Relaxed structures from a DFT study of one He atom in amorphous Al2O3

They can include metastable forms, forms that only their symmetry keeps from distorting, and reference structures, such as a clean host or a free molecule. Many lattices were held, and may come from another functional. Learned potentials proposed many of the starting structures, and made any amorphous part.

A cell of the film with one added He (44 Al, 1 He and 66 O atoms), relaxed in r2SCAN+rVV10:
111
Lattice="10.6139 0.2019 -0.0812 0.2051 10.4397 0.0817 -0.0817 0.0798 10.5084" pbc="T T T"
Al 2.659 0.369 -0.011
O 9.336 0.881 0.021
O 2.847 6.056 0.13
Al 6.614 8.234 0.24
O 5.611 1.761 0.261
O 0.597 4.597 0.354
O 4.898 7.868 0.373
Al 4.946 3.394 0.647
O 8.565 5.19 0.74
Al 1.166 6.318 0.695
Al 9.088 7.198 0.718
Al 0.103 1.576 0.822
O 1.855 2.197 0.944
O 5.492 5.137 0.925
Al 0.613 8.95 0.945
O 6.833 9.94 0.883
Al 4.222 6.46 1.149
Al 8.57 10.388 1.221
O 9.498 8.929 1.316
O 3.578 0.183 1.598
Al 5.337 0.549 1.582
O 9.816 3.006 1.615
O 0.825 0.079 1.698
O 7.366 7.297 1.708
O 1.725 7.81 1.667
Al 7.082 5.206 1.774
O 10.357 6.492 1.82
Al 10.354 4.729 2.031
O 4.265 3.128 2.331
O 6.956 3.413 2.327
Al 2.491 2.935 2.479
O 8.443 0.911 2.573
Al 2.263 0.086 2.793
Al 8.564 2.744 2.837
O 1.293 4.111 2.927
O 3.743 6.575 2.881
O 5.936 1.004 3.193
Al 2.217 7.502 3.266
Al 5.663 2.747 3.422
O 9.333 4.428 3.539
O 6.917 5.653 3.521
Al 7.218 7.485 3.508
O 2.346 1.613 3.643
He 10.566 1.108 3.717
O 2.534 9.141 3.891
O 5.607 7.97 4.097
Al 7.686 0.563 4.196
O 1.392 6.329 4.221
O 7.674 9.165 4.199
O 8.165 2.305 4.529
Al 4.416 6.779 4.522
Al 8.279 5.298 4.629
Al 1.095 4.563 4.699
O 8.582 7 4.721
O 2.661 3.845 5.133
O 5.328 2.819 5.158
Al 1.984 2.055 5.371
O 0.356 2.845 5.392
Al 9.059 8.561 5.363
Al 6.078 9.128 5.414
O 4.636 10.195 5.397
O 4.926 5.498 5.537
O 9.345 10.461 5.454
O 3.123 7.547 5.628
O 0.244 8.349 5.577
O 1.583 0.281 5.779
Al 9.284 2.849 5.79
Al 3.107 9.393 5.755
O 6.735 0.369 5.862
Al 1.344 6.999 5.897
Al 5.126 1.256 6.067
Al 4.144 3.896 6.072
O 8.392 4.392 6.169
O 0.49 5.407 6.19
Al 0.303 9.993 6.288
O 3.365 1.951 6.518
O 5.876 7.9 6.693
O 8.317 8.739 7.011
O 9.107 1.819 7.185
Al 5.212 6.21 7.201
Al 8.413 10.598 7.158
O 3.306 9.502 7.623
O 4.424 4.57 7.696
O 5.157 1.192 7.843
O 1.219 7.206 7.768
Al 8.069 4.787 7.88
Al 0.533 5.547 7.913
O 6.886 6.046 7.905
O 10.487 9.982 7.872
Al 3.393 0.844 8.004
Al 7.211 7.86 8.088
O 1.785 4.547 8.549
O 9.599 5.418 8.545
O 4.134 6.873 8.509
O 7.569 0.628 8.703
Al 0.774 8.567 8.822
Al 8.894 1.881 8.984
Al 4.301 8.61 8.995
O 6.094 9.014 8.989
O 2.265 1.59 9.114
O 8.087 3.507 9.124
Al 3.386 5.247 9.054
Al 5.874 0.499 9.296
O 10.499 2.809 9.593
O 4.257 10.338 9.733
Al 1.744 3.212 9.796
O 7.929 7.68 9.812
Al 9.51 4.345 10.032
O 3.514 3.773 10.132
O 1.638 9.548 10.076
O 0.096 7.545 10.163

A cell of the film with one added He (44 Al, 1 He and 66 O atoms), relaxed in r2SCAN+rVV10:
111
Lattice="10.6139 0.2019 -0.0812 0.2051 10.4397 0.0817 -0.0817 0.0798 10.5084" pbc="T T T"
Al 2.668 0.402 -0.013
O 9.331 0.875 0.025
O 2.843 6.078 0.122
Al 6.618 8.232 0.237
O 5.582 1.747 0.281
O 0.607 4.595 0.354
O 4.904 7.869 0.373
Al 4.926 3.389 0.658
O 8.565 5.189 0.728
Al 1.164 6.328 0.69
Al 9.083 7.19 0.709
Al 0.095 1.558 0.843
O 1.859 2.153 0.94
O 5.483 5.13 0.938
O 6.83 9.938 0.887
Al 0.592 8.963 0.968
Al 4.224 6.46 1.145
Al 8.566 10.389 1.233
O 9.477 8.919 1.317
O 3.555 0.166 1.609
Al 5.318 0.53 1.591
O 9.816 3.012 1.606
O 7.362 7.288 1.701
O 1.718 7.822 1.668
O 0.754 0.074 1.78
Al 7.083 5.2 1.768
O 10.357 6.491 1.812
Al 10.36 4.729 2.025
O 4.262 3.115 2.342
O 6.965 3.406 2.322
Al 2.487 2.918 2.479
O 8.477 0.911 2.587
Al 2.229 0.071 2.807
Al 8.577 2.743 2.841
O 1.298 4.108 2.915
O 3.741 6.574 2.875
O 5.945 0.993 3.19
Al 2.216 7.496 3.26
Al 5.675 2.738 3.419
O 9.344 4.428 3.537
O 6.925 5.647 3.515
Al 7.222 7.48 3.501
O 2.321 1.603 3.641
O 2.545 9.124 3.901
O 5.611 7.968 4.091
Al 7.699 0.561 4.196
O 1.392 6.326 4.218
O 7.678 9.162 4.195
O 8.152 2.312 4.529
Al 4.419 6.776 4.512
Al 8.285 5.295 4.623
Al 1.093 4.559 4.69
O 8.586 6.997 4.714
O 2.656 3.835 5.114
O 5.33 2.816 5.153
Al 1.979 2.044 5.363
O 0.351 2.83 5.369
Al 9.062 8.558 5.354
Al 6.085 9.126 5.409
O 4.642 10.189 5.401
O 9.355 10.465 5.433
O 4.942 5.492 5.518
O 3.134 7.534 5.639
O 0.245 8.343 5.576
O 1.587 0.272 5.771
Al 9.284 2.841 5.783
Al 3.113 9.384 5.757
O 6.742 0.366 5.862
Al 1.351 6.997 5.896
Al 4.137 3.898 6.047
Al 5.131 1.254 6.065
O 8.412 4.395 6.165
O 0.503 5.404 6.192
Al 0.304 9.991 6.274
O 3.368 1.943 6.504
O 5.878 7.898 6.69
O 8.319 8.738 7.003
O 9.117 1.808 7.176
Al 5.201 6.211 7.188
Al 8.419 10.595 7.157
O 3.304 9.501 7.627
O 4.361 4.595 7.663
O 5.16 1.199 7.845
O 1.222 7.222 7.773
Al 8.095 4.8 7.871
Al 0.535 5.565 7.914
O 6.879 6.032 7.897
O 10.484 9.989 7.862
Al 3.397 0.845 7.995
Al 7.208 7.855 8.079
O 4.143 6.879 8.514
O 1.769 4.553 8.556
O 9.606 5.444 8.553
O 7.572 0.633 8.702
Al 0.774 8.59 8.831
Al 8.918 1.871 8.978
Al 4.306 8.612 8.997
O 6.098 9.017 8.985
O 2.285 1.609 9.1
O 8.14 3.505 9.098
Al 3.364 5.261 9.051
He 5.853 3.727 9.249
Al 5.875 0.493 9.299
O 10.515 2.794 9.602
O 4.254 10.335 9.735
Al 1.736 3.213 9.797
O 7.925 7.672 9.802
Al 9.525 4.341 10.028
O 1.599 9.606 10.105
O 3.489 3.791 10.151
O 0.098 7.559 10.164

A cell of the film with one added He (44 Al, 1 He and 66 O atoms), relaxed in r2SCAN+rVV10:
111
Lattice="10.6139 0.2019 -0.0812 0.2051 10.4397 0.0817 -0.0817 0.0798 10.5084" pbc="T T T"
Al 2.668 0.367 0.015
O 9.318 0.85 0.045
O 2.843 6.053 0.148
O 5.591 1.731 0.282
Al 6.611 8.21 0.257
O 0.602 4.57 0.371
O 4.896 7.843 0.393
Al 4.947 3.371 0.682
O 8.558 5.176 0.749
Al 1.162 6.305 0.709
Al 9.079 7.168 0.731
Al 0.082 1.535 0.864
O 5.485 5.118 0.948
O 6.823 9.915 0.91
O 1.84 2.141 0.975
Al 0.588 8.94 0.992
Al 4.217 6.44 1.174
O 9.472 8.895 1.343
Al 8.559 10.363 1.255
O 3.553 0.151 1.631
Al 5.315 0.518 1.604
O 9.801 2.996 1.619
O 7.353 7.265 1.725
O 1.717 7.799 1.689
O 0.748 0.053 1.804
Al 7.078 5.187 1.79
O 10.356 6.469 1.83
Al 10.356 4.708 2.046
O 6.947 3.388 2.328
O 4.263 3.095 2.361
Al 2.488 2.903 2.497
O 8.469 0.893 2.604
Al 8.56 2.728 2.851
O 1.299 4.094 2.932
O 3.729 6.547 2.905
Al 2.43 10.494 2.91
O 5.937 0.976 3.206
Al 2.203 7.473 3.287
Al 5.67 2.721 3.447
O 9.314 4.416 3.54
O 6.899 5.625 3.541
Al 7.203 7.458 3.524
O 2.334 1.586 3.66
O 2.532 9.105 3.92
O 5.593 7.942 4.119
Al 7.675 0.542 4.205
O 1.369 6.304 4.242
O 7.661 9.142 4.211
O 8.108 2.3 4.536
Al 4.401 6.751 4.546
Al 8.266 5.276 4.643
Al 1.076 4.534 4.708
O 8.569 6.978 4.733
O 5.308 2.792 5.178
O 2.633 3.814 5.169
O 0.312 2.8 5.298
Al 1.961 2.026 5.37
Al 9.046 8.541 5.369
Al 6.069 9.101 5.433
O 4.625 10.164 5.424
O 9.34 10.452 5.446
O 4.907 5.467 5.561
O 0.227 8.32 5.596
O 3.109 7.516 5.658
O 1.568 0.256 5.785
Al 9.259 2.819 5.776
Al 3.094 9.364 5.778
O 6.725 0.346 5.875
Al 1.33 6.971 5.922
Al 5.111 1.229 6.086
Al 4.124 3.865 6.099
O 8.392 4.37 6.181
O 0.496 5.367 6.223
Al 0.289 9.969 6.288
O 3.346 1.916 6.532
O 5.872 7.872 6.711
O 8.311 8.726 7.019
O 9.089 1.805 7.19
Al 5.21 6.177 7.223
Al 8.4 10.585 7.166
He 0.88 2.399 7.537
O 4.419 4.537 7.725
O 3.284 9.478 7.653
O 1.201 7.199 7.794
O 5.148 1.166 7.862
Al 8.072 4.758 7.897
Al 0.533 5.534 7.947
O 6.889 6.019 7.917
O 10.485 9.979 7.88
Al 3.389 0.822 8.027
Al 7.209 7.837 8.101
O 4.136 6.847 8.53
O 1.784 4.535 8.588
O 9.599 5.384 8.57
O 7.562 0.607 8.715
Al 0.767 8.573 8.85
Al 8.889 1.851 9.002
Al 4.302 8.582 9.016
O 6.093 8.991 9.005
O 8.084 3.477 9.144
Al 3.385 5.226 9.085
O 2.307 1.594 9.16
Al 5.868 0.474 9.316
O 10.494 2.771 9.63
Al 1.736 3.203 9.849
O 7.924 7.658 9.826
O 4.253 10.301 9.759
Al 9.505 4.309 10.059
O 1.591 9.585 10.128
O 3.5 3.767 10.189
O 0.093 7.538 10.184

A cell of the film with one added He (44 Al, 1 He and 66 O atoms), relaxed in r2SCAN+rVV10:
111
Lattice="10.6139 0.2019 -0.0812 0.2051 10.4397 0.0817 -0.0817 0.0798 10.5084" pbc="T T T"
Al 2.684 0.421 -0.011
O 9.302 0.919 0.047
O 2.868 6.066 0.122
O 5.617 1.761 0.263
O 0.621 4.602 0.349
Al 6.623 8.236 0.262
O 4.907 7.88 0.381
Al 4.959 3.399 0.646
Al 1.186 6.332 0.678
Al 9.081 7.185 0.739
Al 0.098 1.569 0.843
O 8.594 5.187 0.769
O 1.868 2.163 0.929
O 5.511 5.14 0.933
O 6.852 9.936 0.923
Al 0.623 8.954 0.956
Al 4.238 6.463 1.149
O 9.499 8.923 1.31
Al 8.585 10.396 1.265
O 3.577 0.194 1.608
Al 5.341 0.548 1.59
O 9.847 3.019 1.636
O 7.376 7.295 1.735
O 1.749 7.817 1.661
O 0.77 0.078 1.765
Al 7.1 5.205 1.789
O 10.383 6.505 1.81
Al 10.379 4.741 2.03
O 4.286 3.122 2.329
O 6.988 3.414 2.332
Al 2.508 2.931 2.46
O 8.506 0.918 2.614
Al 2.244 0.086 2.8
Al 8.602 2.755 2.859
O 1.327 4.123 2.909
O 3.757 6.57 2.88
O 5.965 1.011 3.191
Al 2.23 7.499 3.258
Al 5.69 2.755 3.422
O 6.943 5.648 3.538
Al 7.229 7.484 3.532
O 2.34 1.623 3.628
O 9.378 4.452 3.559
O 2.563 9.131 3.884
O 5.615 7.97 4.106
Al 7.703 0.578 4.204
O 1.397 6.334 4.215
O 7.68 9.174 4.22
O 8.158 2.331 4.542
Al 4.42 6.781 4.52
Al 8.307 5.307 4.646
Al 1.094 4.568 4.686
O 8.579 7.012 4.759
O 2.66 3.856 5.135
O 5.329 2.831 5.152
Al 1.99 2.059 5.35
O 0.359 2.831 5.365
Al 9.063 8.578 5.389
Al 6.085 9.139 5.413
O 4.645 10.2 5.395
O 4.936 5.507 5.538
O 9.357 10.488 5.453
O 3.134 7.545 5.629
O 0.245 8.354 5.566
O 1.607 0.281 5.732
Al 3.118 9.39 5.745
Al 9.298 2.855 5.793
O 6.738 0.393 5.856
Al 1.349 7.004 5.89
Al 5.121 1.27 6.056
Al 4.145 3.909 6.068
O 8.419 4.399 6.18
O 0.494 5.41 6.187
Al 0.327 10.007 6.255
O 3.366 1.954 6.501
O 5.891 7.926 6.705
O 8.339 8.785 7.047
Al 8.186 0.214 7.06
O 9.119 1.838 7.196
Al 5.225 6.22 7.198
O 3.304 9.501 7.628
O 4.432 4.579 7.695
O 5.149 1.199 7.83
O 1.252 7.211 7.758
O 10.613 10.018 7.845
Al 8.089 4.805 7.883
Al 0.55 5.563 7.911
O 6.902 6.056 7.876
Al 3.389 0.849 7.987
Al 7.219 7.867 8.097
O 1.797 4.556 8.546
O 4.162 6.885 8.517
O 9.618 5.435 8.552
O 7.55 0.698 8.684
Al 0.865 8.602 8.811
Al 8.888 1.911 8.998
Al 4.329 8.623 9.004
O 6.126 9.038 9.01
O 2.283 1.617 9.095
O 8.094 3.538 9.136
Al 3.399 5.254 9.054
Al 5.869 0.529 9.289
He 9.134 9.409 9.433
O 10.502 2.813 9.605
O 4.269 10.352 9.733
Al 1.743 3.221 9.791
O 7.89 7.597 9.836
Al 9.528 4.36 10.037
O 3.519 3.781 10.143
O 0.148 7.57 10.146
O 1.65 9.605 10.115

A cell of the film with one added He (44 Al, 1 He and 66 O atoms), relaxed in r2SCAN+rVV10:
111
Lattice="10.3617 -0.0377 0.2703 -0.0327 10.7038 -0.0019 0.276 0.0016 10.5799" pbc="T T T"
Al 4.903 2.128 0.485
Al 5.366 5.023 0.501
O 2.334 10.069 0.536
O 5.188 0.341 0.631
O 3.983 3.876 0.662
O 9.82 9.762 0.739
Al 1.895 7.464 0.788
Al 7.887 6.029 0.892
O 9.518 5.29 0.997
Al 4.572 7.962 0.967
O 1.964 5.848 1.539
O 6.786 4.607 1.555
O 4.983 6.374 1.567
O 7.498 0.504 1.712
O 10.093 1.349 1.832
Al 2.269 4.057 1.758
O 0.374 7.701 1.767
O 2.411 2.114 2.144
Al 0.229 5.873 2.111
O 5.394 2.394 2.247
O 2.988 8.296 2.202
Al 2.717 10.085 2.178
Al 5.942 10.499 2.231
O 7.627 7.086 2.304
O 5.502 8.727 2.358
Al 10.144 9.269 2.445
Al 8.559 1.35 2.711
O 0.609 4.174 2.718
Al 0.944 1.423 2.793
O 4.098 0.244 2.917
Al 6.637 3.501 2.89
O 1.129 10.34 2.92
Al 5.948 6.984 3.005
Al 3.863 2.218 3.164
O 8.321 3.041 3.184
O 3.395 4.03 3.318
O 8.988 8.898 3.724
Al 3.169 7.872 3.926
O 9.73 6.094 3.991
Al 8.296 7.268 4.017
O 6.334 10.639 4.034
O 4.514 6.759 4.106
Al 9.77 3.584 4.168
O 8.918 0.627 4.257
O 0.406 2.15 4.317
O 7.024 6.003 4.336
Al 3.452 5.351 4.429
O 2.095 6.569 4.512
O 6.057 3.595 4.599
Al 4.688 10.657 4.645
O 3.256 9.399 4.8
Al 7.865 9.938 4.773
O 4.134 1.714 4.858
Al 0.457 6.261 5.131
O 7.079 8.347 5.212
Al 7.114 4.735 5.485
O 8.747 4.021 5.649
Al 9.952 0.847 5.746
Al 4.788 3.077 5.755
He 7.295 1.795 5.867
O 0.78 10.32 5.93
O 3.863 4.608 5.976
O 0.695 4.764 6.042
O 10.088 7.467 6.283
Al 2.496 9.985 6.301
O 5.12 10.082 6.332
O 8.539 10.472 6.457
Al 6.009 8.456 6.637
Al 0.26 8.86 6.873
O 6.253 4.903 7
O 2.946 0.801 7.098
O 10.357 2.038 7.144
O 5.301 2.345 7.266
Al 9.53 3.673 7.269
O 4.83 7.338 7.297
Al 4.503 5.617 7.409
O 2.041 8.685 7.391
Al 4.863 0.618 7.609
Al 1.543 4.805 7.576
Al 1.535 1.745 7.714
O 2.326 3.293 8.041
O 2.715 6.019 7.965
O 7.212 8.506 7.984
O 7.997 3.186 8.099
Al 8.151 10.128 8.157
Al 6.208 3.596 8.287
O 6.492 0.259 8.468
O 9.72 9.168 8.568
O 10.356 4.526 8.719
Al 2.727 7.644 8.694
O 4.675 4.503 8.851
O 4.095 10.181 8.878
O 1.24 0.909 9.274
Al 7.149 7.492 9.429
O 8.718 0.54 9.475
Al 8.058 2.162 9.551
Al 3.282 3.56 9.608
Al 2.871 0.371 9.786
O 1.255 7.657 9.77
Al 5.63 10.121 9.762
O 3.816 1.869 9.858
O 6.438 2.786 9.975
O 6.823 5.843 9.998
Al 10.064 8.435 10.142
O 8.673 7.399 10.305
O 3.632 7.563 10.274
O 6.046 8.541 10.325
O 9.479 2.619 10.468
Al 10.453 4.065 10.465
O 1.79 3.81 10.599
Al 10.096 0.791 10.666

A cell of the film with one added He (44 Al, 1 He and 66 O atoms), relaxed in r2SCAN+rVV10:
111
Lattice="10.3617 -0.0377 0.2703 -0.0327 10.7038 -0.0019 0.276 0.0016 10.5799" pbc="T T T"
Al 4.908 2.123 0.478
Al 5.368 5.022 0.502
O 2.329 10.07 0.537
O 5.181 0.335 0.629
O 3.986 3.874 0.659
O 9.816 9.755 0.733
Al 1.894 7.465 0.784
Al 7.889 6.03 0.895
O 9.519 5.289 1.009
Al 4.572 7.956 0.969
O 1.967 5.85 1.538
O 6.787 4.609 1.553
O 4.982 6.37 1.572
O 7.494 0.501 1.706
O 10.091 1.332 1.83
Al 2.274 4.06 1.765
O 0.375 7.702 1.766
Al 0.233 5.878 2.118
O 2.409 2.118 2.156
O 5.399 2.391 2.238
O 2.986 8.293 2.203
Al 2.714 10.08 2.178
Al 5.94 10.494 2.226
O 7.628 7.088 2.306
O 5.501 8.724 2.355
Al 10.138 9.268 2.442
Al 8.554 1.346 2.706
O 0.619 4.183 2.731
Al 0.941 1.415 2.79
O 4.094 0.241 2.912
Al 6.644 3.497 2.881
O 1.126 10.334 2.921
Al 5.95 6.986 3.006
Al 3.873 2.211 3.159
O 8.329 3.045 3.152
O 3.411 4.031 3.319
O 8.983 8.908 3.724
Al 3.163 7.872 3.929
O 9.73 6.1 3.995
Al 8.296 7.275 4.022
O 6.325 10.627 4.026
O 4.517 6.77 4.11
Al 9.758 3.58 4.151
O 8.881 0.639 4.264
O 0.367 2.14 4.294
O 7.024 6.003 4.338
Al 3.469 5.353 4.431
O 2.1 6.561 4.518
O 6.097 3.572 4.598
Al 4.686 10.651 4.643
O 4.168 1.707 4.849
O 3.244 9.404 4.798
Al 7.849 9.946 4.777
Al 0.456 6.267 5.136
O 7.081 8.346 5.217
He 2.171 2.881 5.54
Al 7.128 4.732 5.485
O 8.753 4.008 5.641
Al 9.922 0.863 5.75
Al 4.828 3.067 5.746
O 0.763 10.334 5.934
O 3.904 4.606 5.968
O 0.676 4.792 6.079
O 10.084 7.486 6.268
Al 2.483 9.999 6.295
O 5.117 10.072 6.329
O 8.503 10.51 6.463
Al 6.009 8.452 6.639
Al 0.261 8.865 6.874
O 6.272 4.904 7.002
O 2.947 0.809 7.097
O 10.363 2.05 7.143
O 5.338 2.33 7.251
Al 9.537 3.683 7.27
O 4.831 7.336 7.307
Al 4.513 5.611 7.409
O 2.04 8.691 7.384
Al 4.868 0.611 7.606
Al 1.531 4.822 7.611
Al 1.534 1.752 7.721
O 2.723 6.023 7.967
O 7.214 8.503 7.984
O 8.007 3.187 8.099
O 2.316 3.304 8.057
Al 8.14 10.133 8.159
Al 6.22 3.591 8.282
O 6.483 0.247 8.476
O 9.713 9.17 8.563
O 10.346 4.53 8.743
Al 2.74 7.653 8.687
O 4.68 4.49 8.842
O 4.086 10.172 8.874
O 1.239 0.907 9.275
Al 7.15 7.488 9.427
O 8.718 0.542 9.472
Al 8.065 2.166 9.552
Al 3.283 3.559 9.613
Al 2.87 0.368 9.785
O 1.26 7.661 9.761
Al 5.619 10.111 9.764
O 3.818 1.865 9.854
O 6.443 2.782 9.972
O 6.821 5.842 9.998
Al 10.064 8.432 10.135
O 8.676 7.394 10.302
O 3.634 7.565 10.274
O 6.046 8.534 10.326
O 9.481 2.614 10.478
Al 10.453 4.06 10.483
O 1.792 3.805 10.612
Al 10.093 0.784 10.665

A cell of the film with one added He (44 Al, 1 He and 66 O atoms), relaxed in r2SCAN+rVV10:
111
Lattice="10.3617 -0.0377 0.2703 -0.0327 10.7038 -0.0019 0.276 0.0016 10.5799" pbc="T T T"
Al 4.916 2.118 0.471
Al 5.428 4.989 0.505
O 2.321 10.102 0.547
O 5.193 0.329 0.627
O 4.014 3.876 0.634
O 9.835 9.777 0.742
Al 1.875 7.477 0.815
Al 7.917 6.022 0.905
O 9.544 5.29 1.004
Al 4.553 7.974 0.973
O 1.973 5.855 1.541
O 5.001 6.376 1.504
O 6.807 4.609 1.596
O 7.504 0.507 1.713
Al 2.287 4.061 1.743
O 10.106 1.35 1.833
O 0.375 7.709 1.796
O 2.423 2.113 2.126
Al 0.24 5.874 2.126
O 5.404 2.385 2.234
O 2.987 8.303 2.213
Al 2.717 10.091 2.184
Al 5.948 10.492 2.228
O 7.643 7.088 2.306
O 5.505 8.719 2.357
Al 10.154 9.284 2.451
Al 8.571 1.352 2.707
O 0.63 4.176 2.722
Al 0.959 1.431 2.791
O 4.104 0.238 2.914
Al 6.655 3.473 2.896
O 1.135 10.349 2.933
Al 5.96 6.959 2.972
Al 3.872 2.21 3.15
O 8.347 3.044 3.168
O 3.413 4.024 3.288
O 8.996 8.924 3.718
Al 3.189 7.865 3.936
O 9.735 6.099 3.997
O 4.514 6.724 4.037
Al 8.298 7.286 4.021
O 6.335 10.641 4.027
Al 9.786 3.579 4.164
O 8.906 0.659 4.271
O 0.424 2.15 4.317
O 7.031 6 4.332
Al 3.454 5.337 4.405
O 2.107 6.567 4.521
O 6.097 3.554 4.602
Al 4.69 10.656 4.645
O 4.133 1.708 4.845
O 3.259 9.395 4.811
Al 7.868 9.961 4.769
Al 0.464 6.267 5.133
O 7.125 8.353 5.191
Al 7.137 4.724 5.47
O 8.766 4.008 5.642
Al 4.817 3.05 5.742
Al 9.947 0.866 5.753
O 3.864 4.566 5.94
O 0.769 10.325 5.935
O 0.704 4.774 6.048
O 10.086 7.471 6.281
Al 2.485 9.975 6.305
O 5.153 10.079 6.319
O 8.52 10.5 6.465
Al 6.024 8.435 6.579
Al 0.233 8.871 6.87
O 6.271 4.882 6.978
O 4.809 7.285 6.983
O 2.959 0.791 7.09
O 10.373 2.047 7.144
O 5.351 2.309 7.237
Al 9.548 3.678 7.267
Al 4.51 5.599 7.324
O 2.006 8.694 7.417
Al 4.882 0.596 7.601
Al 1.56 4.809 7.578
Al 1.552 1.746 7.703
O 2.337 3.293 8.031
O 2.735 6.029 7.975
O 7.177 8.472 7.984
O 8.017 3.183 8.094
Al 8.129 10.133 8.16
Al 6.225 3.579 8.262
O 6.495 0.24 8.482
O 9.688 9.163 8.566
O 10.373 4.534 8.72
Al 2.628 7.64 8.726
O 4.684 4.476 8.788
O 4.097 10.17 8.872
He 5.124 6.732 9.121
O 1.251 0.91 9.263
O 8.729 0.547 9.474
Al 7.186 7.481 9.453
Al 8.08 2.173 9.552
Al 3.309 3.56 9.588
Al 2.881 0.372 9.78
O 3.836 1.865 9.839
O 1.197 7.622 9.796
Al 5.626 10.099 9.763
O 6.456 2.794 9.974
O 6.925 5.799 10.019
Al 10.048 8.461 10.15
O 8.684 7.423 10.344
O 3.57 7.649 10.288
O 6.047 8.521 10.328
O 9.503 2.626 10.467
Al 10.477 4.073 10.464
O 1.818 3.817 10.588
Al 10.113 0.802 10.662

A cell of the film with one added He (44 Al, 1 He and 66 O atoms), relaxed in r2SCAN+rVV10:
111
Lattice="10.3617 -0.0377 0.2703 -0.0327 10.7038 -0.0019 0.276 0.0016 10.5799" pbc="T T T"
Al 4.882 2.131 0.488
Al 5.342 5.028 0.511
O 2.31 10.071 0.543
O 5.162 0.345 0.642
O 3.962 3.879 0.663
O 9.797 9.764 0.74
Al 1.867 7.468 0.792
Al 7.863 6.034 0.9
O 9.495 5.293 1.002
Al 4.543 7.963 0.983
O 1.938 5.851 1.538
O 6.762 4.612 1.561
O 4.957 6.376 1.582
O 7.473 0.506 1.721
O 10.073 1.342 1.842
Al 2.247 4.061 1.762
O 0.348 7.706 1.773
O 2.387 2.117 2.15
Al 0.205 5.877 2.117
O 5.37 2.396 2.248
O 2.963 8.297 2.209
Al 2.692 10.086 2.185
Al 5.916 10.502 2.24
O 7.605 7.088 2.316
O 5.477 8.729 2.373
Al 10.117 9.274 2.45
Al 8.536 1.355 2.715
O 0.59 4.179 2.724
Al 0.923 1.424 2.804
O 4.071 0.246 2.923
Al 6.62 3.497 2.888
O 1.105 10.34 2.929
Al 5.927 6.986 3.017
Al 3.84 2.22 3.167
O 8.307 3.051 3.171
O 3.379 4.034 3.316
O 8.955 8.918 3.725
Al 3.149 7.874 3.934
O 9.706 6.099 3.996
Al 8.275 7.28 4.029
O 6.304 10.647 4.043
O 4.496 6.764 4.12
Al 9.748 3.584 4.169
O 8.878 0.653 4.273
O 0.386 2.155 4.324
Al 3.437 5.35 4.431
O 7.006 6.005 4.35
O 2.08 6.564 4.511
O 6.055 3.572 4.602
Al 4.659 10.662 4.653
O 3.226 9.404 4.806
Al 7.832 9.96 4.786
O 4.104 1.717 4.861
Al 0.442 6.273 5.128
O 7.064 8.356 5.228
Al 7.097 4.722 5.486
O 8.727 4.005 5.652
Al 9.915 0.868 5.761
Al 4.781 3.07 5.756
O 0.752 10.344 5.95
O 3.847 4.599 5.974
O 0.66 4.787 6.06
O 10.089 7.512 6.243
Al 2.471 9.998 6.306
O 5.093 10.078 6.338
O 8.487 10.518 6.47
Al 5.985 8.457 6.647
Al 0.248 8.874 6.88
O 6.226 4.89 6.994
O 2.932 0.807 7.108
O 10.341 2.049 7.155
O 5.31 2.329 7.253
Al 9.513 3.674 7.277
O 4.811 7.332 7.302
Al 4.484 5.61 7.408
O 2.022 8.695 7.398
Al 4.847 0.614 7.616
Al 1.523 4.807 7.587
Al 1.518 1.749 7.719
He 8.505 6.114 7.733
O 2.309 3.296 8.044
O 2.695 6.022 7.969
O 7.178 8.519 8.001
O 7.98 3.192 8.108
Al 8.119 10.139 8.165
Al 6.19 3.589 8.285
O 6.465 0.263 8.488
O 9.687 9.165 8.565
O 10.343 4.516 8.734
Al 2.708 7.647 8.698
O 4.654 4.493 8.846
O 4.07 10.178 8.885
O 1.219 0.911 9.279
Al 7.115 7.504 9.447
O 8.7 0.544 9.48
Al 8.038 2.166 9.559
Al 3.262 3.56 9.612
Al 2.849 0.371 9.792
O 1.23 7.661 9.77
Al 5.601 10.123 9.775
O 3.797 1.868 9.86
O 6.417 2.786 9.979
O 6.792 5.853 10.007
Al 10.038 8.439 10.144
O 8.646 7.404 10.312
O 3.608 7.565 10.282
O 6.017 8.547 10.346
O 9.456 2.618 10.484
Al 10.433 4.062 10.478
O 1.771 3.806 10.607
Al 10.076 0.794 10.672
